Relaxed surfaces of Y3Pd20Ge6 (Fm-3m)

Miller indices refer to the conventional cell with roughly a = 12.4 Å. A slab's termination, or an adsorbate's site, needn't be the most stable one. Unless it was free, the lattice is the bulk crystal's, which may come from another functional.

A (111) slab (12 Ge, 40 Pd and 6 Y atoms), relaxed in r2SCAN:
58
Lattice="8.7701 0 0 -4.3851 7.5951 0 0 0 27.9281" pbc="T T F"
Pd -2.098 3.852 7.898
Pd 2.098 3.852 7.898
Pd 0 7.486 7.898
Pd 1.819 1.05 8.084
Pd 6.951 1.05 8.084
Pd 4.385 5.494 8.084
Ge 0 2.67 8.278
Ge -2.072 6.26 8.278
Ge 2.072 6.26 8.278
Y 4.385 2.532 8.881
Pd 0 5.063 9.305
Y 0 0 10.298
Pd -1.454 2.651 10.414
Pd 1.454 2.651 10.414
Pd -2.816 5.01 10.414
Pd 2.816 5.01 10.414
Pd -1.362 7.529 10.414
Pd 1.362 7.529 10.414
Pd 4.385 2.532 11.576
Y 0 5.063 12.128
Ge 2.332 1.347 12.298
Ge 6.438 1.347 12.298
Ge 4.385 4.902 12.298
Pd 0 1.786 12.85
Pd -2.838 6.702 12.85
Pd 2.838 6.702 12.85
Pd 4.385 0.117 13.127
Pd 2.294 3.739 13.127
Pd 6.476 3.739 13.127
Pd 2.294 1.325 14.801
Pd 6.476 1.325 14.801
Pd 4.385 4.946 14.801
Pd 0 3.277 15.078
Pd -1.547 5.956 15.078
Pd 1.547 5.956 15.078
Ge 4.385 0.161 15.63
Ge 2.332 3.717 15.63
Ge 6.438 3.717 15.63
Y 0 0 15.8
Pd 4.385 2.532 16.352
Pd 2.816 0.053 17.515
Pd 5.954 0.053 17.515
Pd 1.454 2.412 17.515
Pd 7.316 2.412 17.515
Pd 3.023 5.13 17.515
Pd 5.747 5.13 17.515
Y 0 5.063 17.63
Pd 0 0 18.623
Y 4.385 2.532 19.047
Ge 0 2.393 19.651
Ge -2.313 6.399 19.651
Ge 2.313 6.399 19.651
Pd -1.819 4.013 19.844
Pd 1.819 4.013 19.844
Pd 0 7.164 19.844
Pd 2.098 1.211 20.03
Pd 6.672 1.211 20.03
Pd 4.385 5.172 20.03

A (511) slab (30 Ge, 100 Pd and 15 Y atoms), relaxed in r2SCAN:
145
Lattice="8.7701 0 0 -4.3851 22.7854 0 0 0 26.5067" pbc="T T F"
Ge 2.302 6.235 7.809
Ge 6.467 6.235 7.809
Ge 0 17.683 7.772
Pd -2.594 21.176 7.916
Pd 2.596 21.175 7.916
Pd 0 5.393 8.028
Pd 4.385 1.91 8.23
Y 4.385 17.583 8.34
Pd 1.499 1.284 8.441
Pd 7.272 1.284 8.442
Pd -1.745 13.129 8.378
Pd 1.745 13.13 8.377
Pd -1.76 16.107 8.41
Pd 1.76 16.107 8.411
Y 0 8.393 8.632
Pd 4.385 12.107 8.608
Pd 2.342 3.907 8.732
Pd 6.429 3.907 8.733
Pd 3.009 8.366 8.804
Pd 5.761 8.366 8.804
Ge 2.376 10.733 8.882
Ge 6.395 10.733 8.88
Pd 4.385 14.851 8.857
Pd -1.702 18.876 9
Pd 1.702 18.877 8.999
Pd 4.385 5.901 9.146
Y 0 22.106 9.134
Ge 4.386 22.268 9.082
Pd 0 11.214 9.468
Pd 4.385 19.802 9.929
Ge 4.385 3.528 10.049
Pd 1.48 6.395 10.22
Pd 7.29 6.396 10.22
Ge -2.358 14.53 10.224
Ge 2.357 14.53 10.225
Y 0 3.405 10.299
Pd 0 13.813 10.506
Pd 4.385 10.157 10.587
Pd -2.33 21.576 10.613
Pd 2.33 21.577 10.613
Pd 2.87 1.658 10.703
Pd 5.9 1.658 10.703
Y -0.001 16.848 10.83
Pd -3.038 16.84 10.912
Pd 3.037 16.841 10.913
Pd -1.52 9.357 10.979
Pd 1.52 9.358 10.979
Pd 2.361 12.156 11.075
Pd 6.41 12.155 11.075
Pd 0 0.748 11.21
Ge -2.367 19.183 11.348
Ge 2.366 19.183 11.348
Pd -0.001 19.834 11.437
Pd 2.878 4.614 11.64
Pd 5.896 4.611 11.639
Y 4.386 7.517 11.563
Pd 4.385 14.201 11.713
Ge 0.001 7.595 11.792
Pd 0 22.379 12.319
Pd 0 5.161 12.527
Ge 4.385 11.777 12.494
Ge 2.057 0.312 12.58
Ge 6.713 0.312 12.58
Pd -1.6 14.916 12.571
Pd 1.599 14.916 12.571
Y 0.001 11.743 12.678
Pd 4.384 18.724 12.741
Pd 2.062 7.141 13.139
Pd 6.709 7.141 13.139
Pd 2.889 9.958 13.24
Pd 5.884 9.96 13.241
Pd 1.328 2.532 13.254
Y 4.385 2.532 13.253
Pd 7.443 2.532 13.253
Pd -1.499 17.889 13.266
Pd 1.496 17.891 13.266
Pd -2.324 20.708 13.368
Pd 2.323 20.708 13.368
Pd 0.001 9.125 13.766
Y 4.384 16.106 13.829
Ge 2.057 4.751 13.927
Ge 6.713 4.752 13.927
Pd 2.786 12.933 13.936
Pd 5.985 12.933 13.936
Ge 0 16.072 14.012
Pd 4.385 22.687 13.98
Pd 4.385 5.47 14.188
Ge 4.384 20.254 14.715
Pd 0 13.648 14.794
Pd 5.892 0.45 14.867
Pd 2.874 0.452 14.868
Y -0.001 20.332 14.944
Pd 4.386 8.015 15.07
Ge 2.019 8.666 15.159
Ge 6.752 8.666 15.159
Pd 0 4.316 15.296
Pd -2.025 15.693 15.432
Pd 2.024 15.693 15.432
Pd -2.865 18.492 15.528
Pd 2.865 18.491 15.528
Pd -1.347 11.009 15.595
Pd 1.348 11.008 15.594
Y 4.386 11.001 15.677
Pd 2.87 3.405 15.804
Pd 5.9 3.405 15.804
Pd 2.055 6.272 15.894
Pd 6.715 6.272 15.894
Pd 0 17.691 15.92
Pd 4.385 14.035 16.001
Y 0 1.658 16.208
Ge -2.027 13.319 16.282
Ge 2.028 13.319 16.281
Pd -2.905 21.453 16.287
Pd 2.905 21.454 16.287
Ge 4.385 1.535 16.457
Pd 0.001 8.047 16.578
Pd 4.385 16.635 17.038
Ge -0.001 5.581 17.425
Y 4.385 5.742 17.372
Pd 0 21.948 17.361
Pd 2.684 8.972 17.507
Pd 6.087 8.973 17.507
Pd 0 12.998 17.65
Ge -2.01 17.116 17.627
Ge 2.009 17.115 17.625
Pd -1.376 19.482 17.703
Pd 1.376 19.482 17.703
Pd 2.341 1.156 17.774
Pd 6.429 1.156 17.774
Pd 0 15.741 17.899
Y 4.385 19.456 17.875
Pd 1.498 3.779 18.065
Pd 7.271 3.779 18.066
Pd 2.625 11.741 18.096
Pd 6.145 11.742 18.097
Pd -2.641 14.719 18.129
Pd 2.64 14.719 18.129
Y 0 10.266 18.167
Pd 4.385 3.153 18.277
Pd 4.385 22.456 18.479
Pd 1.789 6.673 18.591
Pd 6.979 6.673 18.591
Ge 4.385 10.165 18.735
Ge -2.082 21.614 18.697
Ge 2.083 21.613 18.697

A (211) slab (30 Ge, 100 Pd and 15 Y atoms), relaxed in r2SCAN:
145
Lattice="8.7701 0 0 0 21.4823 0 0 0 28.9462" pbc="T T F"
Pd 0 4.586 7.989
Ge 2.315 5.405 8.033
Ge 6.455 5.405 8.033
Pd 2.267 2.929 8.342
Pd 6.503 2.929 8.342
Pd 1.366 9.889 8.754
Pd 7.404 9.889 8.754
Ge 4.385 1.9 9.026
Pd 4.385 4.572 9.133
Pd 2.575 0.24 9.401
Pd 6.195 0.24 9.401
Y 0 7.272 9.447
Pd 4.385 9.921 9.549
Ge 4.385 12.404 9.46
Pd 0 15.233 9.52
Pd 3.04 7.094 9.627
Pd 5.73 7.094 9.627
Pd 2.93 14.356 9.584
Pd 5.84 14.356 9.584
Pd 0 20.558 9.599
Y 0 1.915 9.721
Y 0 12.517 9.779
Ge 2.078 19.441 10.294
Ge 6.692 19.441 10.294
Pd 1.525 4.774 10.385
Pd 7.245 4.774 10.385
Pd 4.385 18.612 10.364
Pd 2.058 16.946 10.547
Pd 6.712 16.946 10.547
Ge 2.388 9.139 10.787
Ge 6.382 9.139 10.787
Pd 2.408 11.62 10.782
Pd 6.362 11.62 10.782
Pd 2.934 2.545 11.057
Pd 5.836 2.545 11.057
Pd 0 9.594 11.329
Ge 0 16.242 11.74
Pd 0 18.718 11.681
Pd 1.529 14.308 11.827
Pd 7.241 14.308 11.827
Y 4.385 21.432 11.782
Y 4.385 5.368 11.932
Pd 4.385 13.263 11.94
Y 4.385 16.053 11.898
Pd 1.375 21.394 11.941
Pd 7.395 21.394 11.941
Pd 4.385 8.231 12.033
Pd 1.541 7.215 12.108
Pd 7.229 7.215 12.108
Pd 0 2.834 12.246
Ge 0 5.328 12.216
Pd 0 11.868 12.728
Pd 2.836 18.98 12.688
Pd 5.934 18.98 12.688
Ge 2.353 12.418 13.148
Ge 6.417 12.418 13.148
Pd 2.309 9.918 13.202
Pd 6.461 9.918 13.202
Ge 2.061 1.896 13.251
Ge 6.709 1.896 13.251
Pd 2.096 4.463 13.326
Pd 6.674 4.463 13.326
Pd 4.385 2.523 13.634
Pd 1.532 16.806 13.569
Pd 7.238 16.806 13.569
Pd 0 0.975 14.406
Ge 4.385 9.13 14.41
Pd 4.385 11.618 14.386
Y 0 19.646 14.375
Pd 0 6.186 14.54
Pd 2.852 7.228 14.463
Pd 5.918 7.228 14.463
Y 0 14.322 14.473
Pd 3.059 14.322 14.473
Pd 5.711 14.322 14.473
Ge 4.385 19.513 14.536
Pd 2.852 21.415 14.483
Pd 5.918 21.415 14.483
Y 0 8.997 14.571
Pd 4.385 17.025 14.56
Pd 4.385 4.638 15.312
Pd 1.532 11.837 15.377
Pd 7.238 11.837 15.377
Pd 2.096 2.698 15.62
Pd 6.674 2.698 15.62
Ge 2.061 5.265 15.695
Ge 6.709 5.265 15.695
Pd 2.309 18.725 15.744
Pd 6.461 18.725 15.744
Ge 2.353 16.225 15.798
Ge 6.417 16.225 15.798
Pd 0 16.775 16.218
Pd 2.836 9.663 16.258
Pd 5.934 9.663 16.258
Ge 0 1.832 16.73
Pd 0 4.326 16.701
Pd 1.541 21.428 16.838
Pd 7.229 21.428 16.838
Pd 4.385 20.412 16.913
Y 4.385 1.792 17.014
Pd 1.375 7.249 17.006
Pd 7.395 7.249 17.006
Y 4.385 12.59 17.048
Pd 4.385 15.38 17.006
Pd 1.529 14.335 17.119
Pd 7.241 14.335 17.119
Y 4.385 7.211 17.164
Ge 0 12.401 17.206
Pd 0 9.925 17.265
Pd 0 19.049 17.617
Pd 2.934 4.615 17.889
Pd 5.836 4.615 17.889
Pd 2.408 17.023 18.164
Pd 6.362 17.023 18.164
Ge 2.388 19.504 18.159
Ge 6.382 19.504 18.159
Pd 2.058 11.697 18.399
Pd 6.712 11.697 18.399
Pd 1.525 2.386 18.561
Pd 7.245 2.386 18.561
Pd 4.385 10.031 18.582
Ge 2.078 9.203 18.652
Ge 6.692 9.203 18.652
Y 0 5.246 19.225
Y 0 16.126 19.168
Pd 3.04 0.066 19.319
Pd 5.73 0.066 19.319
Pd 0 8.085 19.347
Pd 0 13.41 19.426
Pd 2.93 14.287 19.363
Pd 5.84 14.287 19.363
Pd 4.385 18.722 19.397
Pd 2.575 6.92 19.545
Pd 6.195 6.92 19.545
Ge 4.385 16.239 19.487
Y 0 21.371 19.499
Pd 4.385 2.589 19.813
Ge 4.385 5.261 19.92
Pd 1.366 18.754 20.193
Pd 7.404 18.754 20.193
Pd 2.267 4.232 20.604
Pd 6.503 4.232 20.604
Ge 2.315 1.755 20.913
Ge 6.455 1.755 20.913
Pd 0 2.574 20.958

A (311) slab (18 Ge, 60 Pd and 9 Y atoms), relaxed in r2SCAN:
87
Lattice="8.7701 0 0 -4.3851 14.5436 0 0 0 25.6344" pbc="T T F"
Pd 0 0.062 7.818
Pd 3.028 9.176 7.901
Pd 5.742 9.176 7.901
Ge 2.078 4.446 8.002
Ge 6.692 4.446 8.002
Pd -1.451 13.77 8.022
Pd 1.451 13.77 8.022
Pd 4.385 3.629 8.104
Ge 0 11.811 8.222
Pd 2.06 1.974 8.544
Pd 6.71 1.974 8.544
Y 4.385 11.948 8.516
Pd 0 9.364 8.689
Y 4.385 6.648 9.023
Pd 0 3.925 9.244
Pd -1.367 6.474 9.242
Pd 1.367 6.474 9.242
Pd -1.973 11.22 9.636
Pd 1.973 11.22 9.636
Ge 0 1.471 9.805
Y 4.385 1.292 10.035
Ge -2 8.736 10.006
Ge 2 8.736 10.006
Pd -2.876 14.069 10.228
Pd 2.876 14.069 10.228
Pd 2.885 4.322 10.383
Pd 5.885 4.322 10.383
Pd 4.385 9.287 10.489
Pd 0 13.075 10.502
Pd 0 8.044 11.367
Pd 1.546 2.299 11.508
Pd 7.224 2.299 11.508
Pd 4.385 11.761 11.53
Pd 2.856 7.067 11.652
Pd 5.914 7.067 11.652
Ge -2.041 12.424 11.829
Ge 2.041 12.424 11.829
Y 0 5.243 11.853
Ge 4.385 5.215 12.112
Pd -2.078 9.937 12.251
Pd 2.078 9.937 12.251
Pd 4.385 2.726 12.489
Y 0 0 12.817
Pd 3.058 0 12.817
Pd 5.712 0 12.817
Pd 0 11.818 13.146
Pd 2.307 4.606 13.383
Pd 6.463 4.606 13.383
Ge 0 9.328 13.523
Ge 2.344 2.119 13.806
Ge 6.426 2.119 13.806
Y 4.385 9.301 13.781
Pd -1.529 7.476 13.982
Pd 1.529 7.476 13.982
Pd 0 2.783 14.104
Pd -2.839 12.244 14.127
Pd 2.839 12.244 14.127
Pd 4.385 6.499 14.267
Pd 4.385 1.469 15.133
Pd 0 5.256 15.146
Pd -1.5 10.221 15.251
Pd 1.5 10.221 15.251
Pd 1.509 0.475 15.406
Pd 7.261 0.475 15.406
Ge 2.385 5.808 15.628
Ge 6.385 5.808 15.628
Y 0 13.251 15.599
Ge 4.385 13.072 15.829
Pd 2.413 3.324 15.998
Pd 6.358 3.324 15.998
Pd 3.018 8.07 16.392
Pd 5.752 8.07 16.392
Pd 4.385 10.619 16.39
Y 0 7.896 16.611
Pd 4.385 5.179 16.946
Y 0 2.595 17.118
Pd -2.325 12.57 17.09
Pd 2.325 12.57 17.09
Ge 4.385 2.733 17.413
Pd 0 10.914 17.531
Pd 2.934 0.774 17.613
Pd 5.836 0.774 17.613
Ge -2.307 10.098 17.633
Ge 2.307 10.098 17.633
Pd -1.357 5.368 17.734
Pd 1.357 5.368 17.734
Pd 4.385 14.482 17.816

A (531) slab (30 Ge, 100 Pd and 15 Y atoms), relaxed in r2SCAN with the first 52 atoms held:
145
Lattice="15.1903 0 0 -2.5317 14.9778 0 0 0 25.567" pbc="T T F"
Pd 2.532 4.349 11.018
Pd -0.88 7.554 11.114
Pd 8.929 11.641 11.132
Pd 4.956 2.513 11.204
Pd 10.235 2.513 11.204
Ge 1.356 6.557 11.222
Pd 1.334 11.849 11.245
Pd 0 2.677 11.293
Pd -1.652 12.45 11.293
Ge 8.951 6.83 11.371
Y 7.595 14.122 11.408
Ge 0.179 14.061 11.52
Pd 7.732 9.01 11.628
Pd 1.76 8.893 11.843
Y 7.595 3.851 11.932
Pd 10.899 13.788 12.021
Pd 4.927 13.671 12.237
Ge 12.479 8.619 12.345
Ge 6.24 0.873 12.493
Y 5.063 8.559 12.456
Ge 13.835 1.146 12.642
Pd 0 5.026 12.571
Pd -0.88 10.231 12.571
Pd 11.324 10.831 12.619
Pd 4.956 5.19 12.661
Pd 10.235 5.19 12.661
Pd 3.729 11.04 12.733
Pd 0.88 0.149 12.75
Pd 12.659 3.354 12.846
Pd 10.127 8.2 13.115
Pd 3.866 0.515 13.228
Pd 6.715 11.406 13.211
Pd 11.461 0.723 13.342
Pd 2.64 6.364 13.3
Pd 12.551 6.364 13.3
Ge 8.951 10.409 13.319
Pd 8.475 1.323 13.389
Pd 7.595 6.528 13.389
Y 2.532 2.996 13.505
Ge 1.356 10.682 13.467
Ge 10.306 2.935 13.616
Pd 0.137 12.861 13.724
Pd 9.355 12.744 13.939
Y 0 7.703 14.029
Pd 5.835 2.662 14.118
Pd -0.137 2.544 14.333
Ge 4.884 12.471 14.441
Ge 13.835 4.724 14.59
Y 12.659 12.41 14.553
Pd 7.595 8.877 14.668
Pd 6.715 14.083 14.668
Pd 3.729 14.683 14.716
Pd 2.142 1.015 7.926
Y 5.036 11.213 7.996
Ge 12.416 0.924 8.106
Pd 11.386 5.919 8.216
Pd 5.096 6.111 8.227
Ge 3.585 8.035 8.161
Ge 11.323 8.405 8.411
Pd 12.946 12.209 8.546
Y 5.018 0.828 8.601
Pd 11.278 3.076 8.596
Pd 13.631 7.555 8.576
Pd 2.497 12.537 8.568
Pd 14.096 2.685 8.695
Pd 3.746 3.266 8.691
Pd 10.147 10.569 8.72
Pd 7.499 12.506 8.755
Pd 10.059 0.442 8.926
Ge 8.908 2.673 9.03
Pd 6.601 3.477 9.047
Ge 1.314 3.051 9.082
Pd 1.283 7.79 9.073
Pd 0.064 13.581 9.134
Pd 8.991 7.957 9.172
Pd 5.107 13.729 9.17
Pd 5.77 8.687 9.25
Ge 7.809 10.117 9.265
Pd 9.88 13.722 9.259
Pd 0.147 5.233 9.493
Y -0.032 10.263 9.461
Y 0.012 0.011 9.749
Pd 3.148 9.923 9.717
Pd 9.404 4.972 9.797
Pd 12.498 9.807 10.138
Ge 4.877 4.821 10.237
Ge 11.3 12.014 10.324
Pd 7.583 1.13 10.423
Y 12.728 4.757 10.451
Pd 6.694 6.46 10.539
Pd 3.69 7.02 10.509
Pd 12.536 1.275 10.587
Ge 3.747 12.235 10.576
Pd 2.544 1.402 10.662
Pd 11.323 7.211 10.668
Pd 5.902 11.066 10.693
Pd 2.544 14.428 10.842
Pd 2.73 9.039 14.676
Ge 6.274 5.007 14.762
Pd 12.601 8.99 14.763
Pd 11.368 14.936 14.826
Pd 8.487 3.983 14.875
Pd 5.139 7.234 14.97
Pd 2.53 12.109 15.104
Pd 1.726 0.488 15.276
Pd 11.487 4.355 15.328
Pd 10.274 10.254 15.347
Pd 3.942 4.56 15.432
Pd 0.928 5.096 15.374
Y 10.092 6.803 15.504
Pd -0.051 10.404 15.495
Ge 1.291 14.334 15.468
Pd 5.01 10.26 15.582
Ge 8.983 14.55 15.615
Ge 2.761 6.752 15.707
Pd 10.342 1.782 15.825
Pd 4.459 1.627 16.208
Pd 13.25 6.532 16.186
Y 7.626 11.57 16.19
Y 7.647 1.363 16.415
Pd 7.496 6.356 16.456
Pd 1.869 2.879 16.623
Pd 10.396 12.816 16.641
Ge -0.107 1.388 16.698
Pd -0.06 12.769 16.71
Pd 13.898 3.563 16.761
Pd 5.101 12.998 16.792
Pd 6.354 3.815 16.925
Pd 1.003 8.027 16.905
Ge 6.291 8.542 16.872
Ge -1.304 8.833 16.951
Pd 12.745 11.087 17.037
Pd 12.769 13.977 17.118
Pd 12.716 0.967 17.228
Pd 9.383 4.118 17.337
Pd 3.853 8.31 17.266
Pd 11.483 8.551 17.314
Pd 8.687 8.915 17.252
Y 2.261 10.635 17.273
Pd 2.611 13.796 17.366
Pd 7.352 14.412 17.392
Ge 11.6 3.136 17.506
Ge 4.022 3.498 17.731
Pd 2.522 5.445 17.698
Ge 10.359 10.683 17.838

A (531) slab (30 Ge, 100 Pd and 15 Y atoms), relaxed in r2SCAN with the first 49 atoms held:
145
Lattice="15.1903 0 0 -2.5317 14.9778 0 0 0 25.6742" pbc="T T F"
Pd 2.532 14.48 10.965
Pd 2.532 4.349 11.234
Pd -0.88 7.554 11.33
Pd 8.929 11.641 11.347
Pd 4.956 2.513 11.419
Pd 10.235 2.513 11.419
Ge 1.356 6.557 11.438
Pd 0 2.677 11.508
Pd 1.334 11.849 11.46
Pd -1.652 12.45 11.508
Ge 8.951 6.83 11.586
Y 7.595 14.122 11.623
Ge 0.179 14.061 11.735
Pd 7.732 9.01 11.843
Y 7.595 3.851 12.147
Pd 1.76 8.893 12.058
Pd 10.899 13.788 12.237
Pd 4.927 13.671 12.452
Ge 12.479 8.619 12.56
Ge 6.24 0.873 12.709
Y 5.063 8.559 12.672
Pd 0 5.026 12.787
Pd -0.88 10.231 12.787
Pd 11.324 10.831 12.834
Ge 13.835 1.146 12.857
Pd 4.956 5.19 12.876
Pd 10.235 5.19 12.876
Pd 3.729 11.04 12.948
Pd 0.88 0.149 12.965
Pd 12.659 3.354 13.061
Pd 10.127 8.2 13.33
Pd 3.866 0.515 13.444
Pd 6.715 11.406 13.426
Pd 2.64 6.364 13.515
Pd 12.551 6.364 13.515
Ge 8.951 10.409 13.534
Pd 11.461 0.723 13.557
Pd 8.475 1.323 13.605
Pd 7.595 6.528 13.605
Y 2.532 2.996 13.72
Ge 1.356 10.682 13.683
Ge 10.306 2.935 13.831
Pd 0.137 12.861 13.939
Y 0 7.703 14.244
Pd 9.355 12.744 14.155
Pd 5.835 2.662 14.333
Pd -0.137 2.544 14.549
Ge 4.884 12.471 14.657
Y 12.659 12.41 14.768
Pd 7.68 1.072 7.935
Pd 2.064 1.031 8.129
Y 5.027 11.235 8.211
Ge 12.46 0.918 8.309
Pd 11.448 5.928 8.416
Pd 5.103 6.12 8.44
Ge 3.592 8.035 8.392
Ge 11.326 8.411 8.625
Y 4.998 0.832 8.701
Pd 11.323 3.08 8.81
Pd 13.654 7.599 8.784
Pd 12.941 12.212 8.762
Pd 2.461 12.501 8.782
Pd 14.11 2.692 8.907
Pd 3.72 3.288 8.891
Pd 10.152 10.577 8.93
Pd 7.494 12.523 8.978
Pd 10.119 0.449 9.134
Ge 8.942 2.764 9.214
Pd 6.567 3.413 9.211
Ge 1.312 3.067 9.304
Pd 1.293 7.799 9.296
Pd 0.052 13.603 9.343
Pd 8.994 7.977 9.396
Pd 5.087 13.742 9.36
Pd 5.774 8.705 9.47
Ge 7.809 10.136 9.484
Pd 9.898 13.716 9.467
Pd 0.143 5.247 9.701
Y -0.027 10.274 9.664
Pd 3.157 9.926 9.942
Y 0.009 0.011 9.968
Pd 9.493 4.996 10.037
Ge 4.904 4.804 10.438
Pd 12.504 9.811 10.355
Ge 11.3 12.01 10.544
Pd 7.654 1.144 10.709
Y 12.736 4.758 10.681
Pd 3.699 7.004 10.729
Pd 12.537 1.269 10.796
Pd 6.683 6.479 10.769
Ge 3.732 12.253 10.791
Pd 2.542 1.4 10.868
Pd 11.328 7.214 10.877
Pd 5.895 11.095 10.905
Pd 6.79 14.032 14.773
Ge 13.867 4.753 14.862
Pd 7.534 8.901 14.9
Pd 2.715 9.002 14.873
Pd 3.699 14.696 14.902
Ge 6.238 5.01 14.982
Pd 12.575 8.998 14.973
Pd 11.369 14.939 15.046
Pd 8.479 4.003 15.071
Pd 5.079 7.204 15.212
Pd 2.529 12.128 15.294
Pd 1.692 0.44 15.489
Pd 11.489 4.357 15.543
Pd 1.02 5.015 15.529
Pd 10.255 10.262 15.569
Pd 3.901 4.58 15.75
Y 10.081 6.803 15.721
Pd 5.017 10.26 15.733
Pd -0.102 10.447 15.678
Ge 1.26 14.302 15.679
Ge 8.987 14.555 15.826
Pd 10.337 1.782 16.031
Ge 2.701 6.704 16.041
Pd 4.445 1.59 16.35
Pd 13.186 6.56 16.398
Y 7.613 11.574 16.397
Y 7.649 1.34 16.613
Pd 7.478 6.358 16.662
Pd 1.914 2.823 16.812
Ge -0.118 1.388 16.923
Pd 10.385 12.82 16.862
Pd 13.874 3.546 16.984
Pd 1.003 8.201 17.046
Pd -0.063 12.766 16.977
Pd 5.098 13.05 16.979
Pd 6.355 3.804 17.126
Ge 6.271 8.533 17.085
Ge -1.341 8.854 17.157
Pd 12.717 11.104 17.267
Pd 3.826 8.421 17.417
Pd 12.754 13.977 17.353
Pd 12.701 0.963 17.451
Pd 9.355 4.095 17.544
Pd 11.452 8.568 17.537
Pd 8.662 8.923 17.472
Y 2.247 10.75 17.494
Pd 2.617 13.844 17.572
Pd 7.346 14.419 17.583
Ge 11.577 3.132 17.723
Ge 4.04 3.379 17.919
Ge 10.332 10.694 18.065

A (210) slab (24 Ge, 80 Pd and 12 Y atoms), relaxed in r2SCAN with the first 49 atoms held:
116
Lattice="12.4028 0 0 -6.2014 13.8667 0 0 0 26.2753" pbc="T T F"
Pd -1.467 3.579 11.079
Pd 1.467 3.579 11.079
Pd 4.735 10.438 11.229
Pd 7.668 10.438 11.229
Pd -2.155 12.057 11.269
Pd 2.155 12.057 11.269
Pd 6.201 2.655 11.387
Pd 4.046 7.474 11.387
Pd 8.357 7.474 11.387
Ge 0 8.123 11.712
Y 3.101 1.387 11.81
Y 9.302 1.387 11.81
Ge 6.201 8.517 11.908
Pd 6.201 0.118 12.233
Pd -2.155 9.166 12.233
Pd 2.155 9.166 12.233
Pd 4.046 4.583 12.351
Pd 8.357 4.583 12.351
Pd -1.467 6.203 12.391
Pd 1.467 6.203 12.391
Pd -4.735 13.061 12.541
Pd 4.735 13.061 12.541
Ge 0 4.258 13
Pd 0 1.81 13.079
Ge -3.321 11.093 13.197
Y 0 11.093 13.197
Ge 3.321 11.093 13.197
Pd 6.201 6.511 13.315
Ge 6.201 4.062 13.393
Pd 4.735 9.126 13.853
Pd 7.668 9.126 13.853
Pd 4.735 2.118 14.003
Pd 7.668 2.118 14.003
Pd 2.155 3.737 14.042
Pd 10.248 3.737 14.042
Pd 0 8.202 14.161
Pd -2.155 13.021 14.161
Pd 2.155 13.021 14.161
Ge 6.201 13.67 14.485
Y -3.101 6.933 14.583
Y 3.101 6.933 14.583
Ge 6.201 0.197 14.682
Pd 2.155 0.846 15.006
Pd 10.248 0.846 15.006
Pd 0 5.665 15.006
Pd -2.155 10.13 15.124
Pd 2.155 10.13 15.124
Pd -4.735 11.749 15.164
Pd 4.735 11.749 15.164
Ge -2.851 13.745 7.572
Ge 2.851 13.745 7.572
Ge 0 6.764 7.859
Pd 0 9.188 7.864
Y 6.201 13.731 7.885
Pd -1.408 11.854 8.327
Pd 1.408 11.854 8.327
Pd -1.443 4.885 8.506
Pd 1.443 4.885 8.506
Pd 4.02 6.874 8.644
Pd 8.383 6.874 8.644
Pd 6.201 10.968 8.726
Pd 2.127 1.659 8.836
Pd 10.276 1.659 8.836
Ge 6.201 2.611 8.879
Ge 0 2.953 8.957
Y -3.006 9.704 9.218
Y 3.006 9.704 9.218
Pd -4.023 12.694 9.442
Pd 4.023 12.694 9.442
Pd 4.747 0.667 9.47
Pd 7.656 0.667 9.47
Pd 6.201 8.356 9.462
Pd 4.024 3.453 9.653
Pd 8.379 3.453 9.653
Pd -1.438 7.469 9.769
Pd 1.438 7.469 9.769
Ge 0 12.625 10.202
Y 6.201 5.558 10.323
Pd 0 10.141 10.308
Ge 2.915 5.524 10.352
Ge 9.488 5.524 10.352
Pd 0 0.963 10.553
Ge 6.201 12.392 10.66
Pd 4.764 4.757 15.32
Pd 7.639 4.757 15.32
Pd 6.201 7.369 15.82
Ge 6.201 9.742 15.858
Ge 3.303 2.805 16.03
Ge 9.099 2.805 16.03
Y 0 2.785 16.063
Pd 0 12.048 16.061
Ge 0 9.559 16.187
Pd 4.754 0.848 16.62
Pd 7.649 0.848 16.62
Pd -2.136 4.873 16.715
Pd 2.136 4.873 16.715
Pd -1.518 7.706 16.837
Pd 1.518 7.706 16.837
Pd 0 0.005 16.92
Pd -4.003 9.315 16.881
Pd 4.003 9.315 16.881
Y -3.063 12.49 17.159
Y 3.063 12.49 17.159
Ge 6.201 5.423 17.404
Pd 4.065 6.627 17.41
Pd 8.338 6.627 17.41
Ge 0 5.837 17.495
Pd 6.201 11.299 17.623
Pd 2.174 1.491 17.74
Pd 10.229 1.491 17.74
Pd 4.763 3.464 17.875
Pd 7.64 3.464 17.875
Pd -1.467 10.405 17.951
Pd 1.467 10.405 17.951
Ge 6.201 1.584 18.515
Pd 0 13.031 18.496

A (100) slab (12 Ge, 40 Pd and 6 Y atoms), relaxed in r2SCAN with the first 24 atoms held:
58
Lattice="8.7701 0 0 0 8.7701 0 0 0 26.2363" pbc="T T F"
Pd 4.385 2.311 10.918
Pd 2.311 4.385 10.918
Pd 6.459 4.385 10.918
Pd 4.385 6.459 10.918
Y 0 0 12.385
Pd 3.048 0 12.385
Pd 5.722 0 12.385
Ge 2.348 2.348 12.385
Ge 6.422 2.348 12.385
Pd 0 3.048 12.385
Pd 0 5.722 12.385
Ge 2.348 6.422 12.385
Ge 6.422 6.422 12.385
Pd 4.385 2.311 13.851
Pd 2.311 4.385 13.851
Pd 6.459 4.385 13.851
Pd 4.385 6.459 13.851
Pd 1.524 1.524 14.54
Pd 7.246 1.524 14.54
Pd 1.524 7.246 14.54
Pd 7.246 7.246 14.54
Ge 4.385 4.385 15.266
Y 4.385 0 15.486
Y 0 4.385 15.486
Pd 2.078 0 7.818
Pd 6.692 0 7.818
Pd 0 2.078 7.818
Pd 0 6.692 7.818
Pd 2.815 2.815 8.335
Pd 5.955 2.815 8.335
Pd 2.815 5.955 8.335
Pd 5.955 5.955 8.335
Ge 0 0 9.097
Ge 4.385 4.385 9.3
Y 4.385 0 9.351
Y 0 4.385 9.351
Pd 1.536 1.536 10.249
Pd 7.234 1.536 10.249
Pd 1.536 7.234 10.249
Pd 7.234 7.234 10.249
Ge 0 0 15.782
Pd 2.859 2.859 16.414
Pd 5.911 2.859 16.414
Pd 2.859 5.911 16.414
Pd 5.911 5.911 16.414
Pd 2.044 0 17.264
Pd 6.727 0 17.264
Pd 0 2.044 17.264
Pd 0 6.727 17.264
Pd 4.385 1.359 18.28
Pd 1.359 4.385 18.28
Pd 7.411 4.385 18.28
Pd 4.385 7.411 18.28
Y 4.385 4.385 18.475
Ge 2.086 2.086 18.691
Ge 6.684 2.086 18.691
Ge 2.086 6.684 18.691
Ge 6.684 6.684 18.691
